Relaxed surfaces of AuRhS2 (P63/mmc)

Miller indices refer to the conventional cell with roughly a = 3.5 Å, c = 13.9 Å. A slab's termination, or an adsorbate's site, needn't be the most stable one. Unless it was free, the lattice is the bulk crystal's, which may come from another functional.

A (10-10) slab (8 Au, 8 Rh and 16 S atoms), relaxed in r2SCAN+rVV10:
32
Lattice="3.5201 0 0 0 13.9542 0 0 0 25.5179" pbc="T T F"
S 0 8.187 7.286
S 0 12.745 7.286
Au 0 10.466 7.591
Rh 1.76 7.044 8.266
Rh 1.76 13.887 8.266
S 0 1.213 9.208
S 0 5.764 9.208
Au 0 3.489 9.474
Au 1.76 10.466 9.949
S 1.76 8.178 10.216
S 1.76 12.754 10.216
Rh 0 7.016 11.212
Rh 0 13.916 11.212
Au 1.76 3.489 12.092
S 1.76 1.189 12.225
S 1.76 5.788 12.225
S 0 8.166 13.293
S 0 12.765 13.293
Au 0 10.466 13.426
Rh 1.76 0.039 14.306
Rh 1.76 6.938 14.306
S 0 1.201 15.302
S 0 5.777 15.302
Au 0 3.489 15.569
Au 1.76 10.466 16.044
S 1.76 8.19 16.31
S 1.76 12.742 16.31
Rh 0 0.067 17.252
Rh 0 6.91 17.252
Au 1.76 3.489 17.927
S 1.76 1.21 18.232
S 1.76 5.768 18.232

A (10-12) slab (16 Au, 16 Rh and 32 S atoms), relaxed in r2SCAN+rVV10:
64
Lattice="7.0403 0 0 0 15.2281 0 0 0 25.4883" pbc="T T F"
S 2.448 0.642 7.32
S 4.615 0.647 7.323
S 1.767 7.857 8.182
S 5.282 7.856 8.194
Au 2.005 2.657 8.353
Au 5.049 2.659 8.372
Rh 0.003 6.421 8.623
Rh 3.526 6.415 8.632
Rh 2.103 14.078 8.633
Rh 4.954 14.074 8.628
S 1.763 4.861 8.955
S 5.286 4.865 8.984
Au 1.786 9.859 9.298
Au 5.264 9.852 9.313
S 0.003 14.68 9.685
S 1.779 12.085 9.927
S 5.271 12.079 9.928
S 3.533 14.691 10.124
Au 7.025 1.596 10.604
Au 3.551 1.625 10.845
S 0.011 6.677 10.863
S 3.519 6.67 10.871
Rh 1.759 5.197 11.3
Rh 5.292 5.221 11.324
Rh 7.038 12.836 11.275
Rh 3.533 12.803 11.388
Au 3.495 8.84 11.605
Au 0.037 8.866 11.582
S 7.036 3.645 11.726
S 3.536 3.71 11.792
S 3.545 10.859 12.706
S 7.026 10.912 12.657
S 1.744 13.506 12.729
S 5.303 13.454 12.778
S 1.753 5.427 13.643
S 5.294 5.493 13.709
Au 1.794 0.297 13.83
Au 5.253 0.271 13.853
Rh 1.756 11.562 14.047
Rh 3.531 3.94 14.135
Rh 7.037 3.916 14.111
Rh 5.292 11.53 14.16
S 1.77 2.468 14.564
S 5.278 2.46 14.572
Au 1.738 7.512 14.59
Au 5.304 7.541 14.831
S 1.756 9.674 15.311
S 0.018 12.287 15.507
S 3.51 12.28 15.508
S 5.286 9.686 15.75
Au 0.025 14.513 16.122
Au 3.503 14.507 16.137
S 0.003 4.272 16.451
S 3.527 4.276 16.48
Rh 1.763 2.722 16.803
Rh 5.286 2.717 16.812
Rh 0.335 10.292 16.807
Rh 3.186 10.287 16.802
Au 0.24 6.478 17.063
Au 3.284 6.481 17.082
S 0.007 1.281 17.241
S 3.523 1.281 17.253
S 0.674 8.491 18.112
S 2.841 8.495 18.115

A (21-30) slab (18 Au, 18 Rh and 36 S atoms), relaxed in r2SCAN+rVV10:
72
Lattice="9.3134 0 0 0 13.9542 0 0 0 24.326" pbc="T T F"
S 0.716 8.192 7.283
S 0.716 12.739 7.283
Au 0.76 10.466 7.621
Rh 2.653 0.007 7.727
Rh 2.653 6.971 7.727
S 4.619 1.227 7.925
S 4.619 5.75 7.925
Au 4.479 3.489 8.335
S 6.746 8.203 8.374
S 6.746 12.728 8.374
Rh 8.692 7.028 8.777
Au 6.847 10.466 8.78
Rh 8.692 13.903 8.777
S 1.363 1.217 9.121
S 1.363 5.76 9.121
Au 1.727 3.489 9.185
Au 3.098 10.466 9.356
S 3.328 8.179 9.491
S 3.328 12.752 9.491
Rh 5.325 7.006 9.81
Rh 5.325 13.925 9.81
S 7.275 1.203 10.239
S 7.275 5.775 10.239
Au 7.173 3.489 10.342
Au 9.22 10.466 10.457
S 9.306 8.159 10.641
S 9.306 12.772 10.641
Rh 1.991 6.991 11.018
Rh 1.991 13.94 11.018
S 3.985 1.187 11.384
Au 3.945 3.489 11.373
S 3.985 5.79 11.384
S 5.986 8.173 11.778
Au 6.018 10.466 11.806
S 5.986 12.758 11.778
Rh 7.983 0 12.163
Rh 7.983 6.977 12.163
S 0.666 1.196 12.548
Au 0.635 3.489 12.52
S 0.666 5.781 12.548
S 2.667 8.164 12.942
S 2.667 12.767 12.942
Au 2.708 10.466 12.953
Rh 4.661 0.014 13.308
Rh 4.661 6.963 13.308
S 6.66 1.182 13.685
S 6.66 5.795 13.685
Au 6.746 3.489 13.869
Au 8.793 10.466 13.984
S 8.691 8.18 14.087
S 8.691 12.752 14.087
Rh 1.327 0.029 14.516
Rh 1.327 6.948 14.516
S 3.324 1.202 14.835
S 3.324 5.775 14.835
Au 3.555 3.489 14.97
Au 4.926 10.466 15.141
S 5.29 8.194 15.205
S 5.29 12.738 15.205
Rh 7.274 0.051 15.549
Au 9.119 3.489 15.546
Rh 7.274 6.926 15.549
S 9.22 1.226 15.952
S 9.22 5.751 15.952
Au 2.173 10.466 15.991
S 2.033 8.205 16.401
S 2.033 12.727 16.401
Rh 4 6.984 16.599
Rh 4 13.948 16.599
Au 5.893 3.489 16.705
S 5.937 1.215 17.043
S 5.937 5.762 17.043

A (20-21) slab (14 Au, 14 Rh and 28 S atoms), relaxed in r2SCAN+rVV10 with the first 19 atoms held:
56
Lattice="3.5201 0 0 1.7601 28.0745 0 0 0 25.1923" pbc="T T F"
S 1.76 12.132 10.699
Rh 3.52 6.274 11.081
S 1.76 0.416 11.463
Au 1.76 2.696 11.712
S 1.76 21.444 11.716
Rh 3.52 13.21 11.839
S 1.76 4.976 11.961
Au 1.76 23.724 11.965
S 1.76 26.004 12.214
Rh 3.52 20.146 12.596
S 1.76 14.287 12.978
S 3.52 7.241 13.231
Au 1.76 16.567 13.227
Rh 3.52 27.081 13.354
Au 3.52 9.521 13.48
S 1.76 18.847 13.477
S 3.52 11.801 13.729
Rh 1.76 5.943 14.111
S 3.52 0.085 14.494
S 3.52 7.879 7.321
S 3.52 12.411 7.796
Au 3.52 10.111 7.875
Rh 1.76 6.635 8.165
S 3.52 0.771 8.496
Rh 1.76 13.455 8.88
S 3.52 21.804 8.857
Au 3.52 2.943 9.05
S 3.52 5.238 8.959
S 3.52 26.271 9.204
Au 3.52 24.011 9.488
Rh 1.76 20.544 9.662
S 3.52 14.637 9.955
S 1.76 7.549 10.217
Au 1.76 9.864 10.231
Rh 1.76 27.427 10.254
Au 3.52 16.868 10.429
S 3.52 19.149 10.444
S 3.52 21.126 14.76
Au 3.52 23.411 14.781
Rh 1.76 12.893 14.872
Au 3.52 2.349 14.965
S 3.52 4.663 14.974
S 3.52 25.648 15.24
Rh 1.76 19.737 15.545
S 3.52 13.979 15.965
Au 3.52 16.264 16.054
S 1.76 6.967 16.257
Au 1.76 9.261 16.323
Rh 1.76 26.831 16.312
S 3.52 18.517 16.415
S 1.76 11.508 16.779
Rh 3.52 5.574 17.04
Au 1.76 2.094 17.322
S 3.52 27.87 17.399
Rh 3.52 12.49 17.696
S 1.76 4.326 17.877
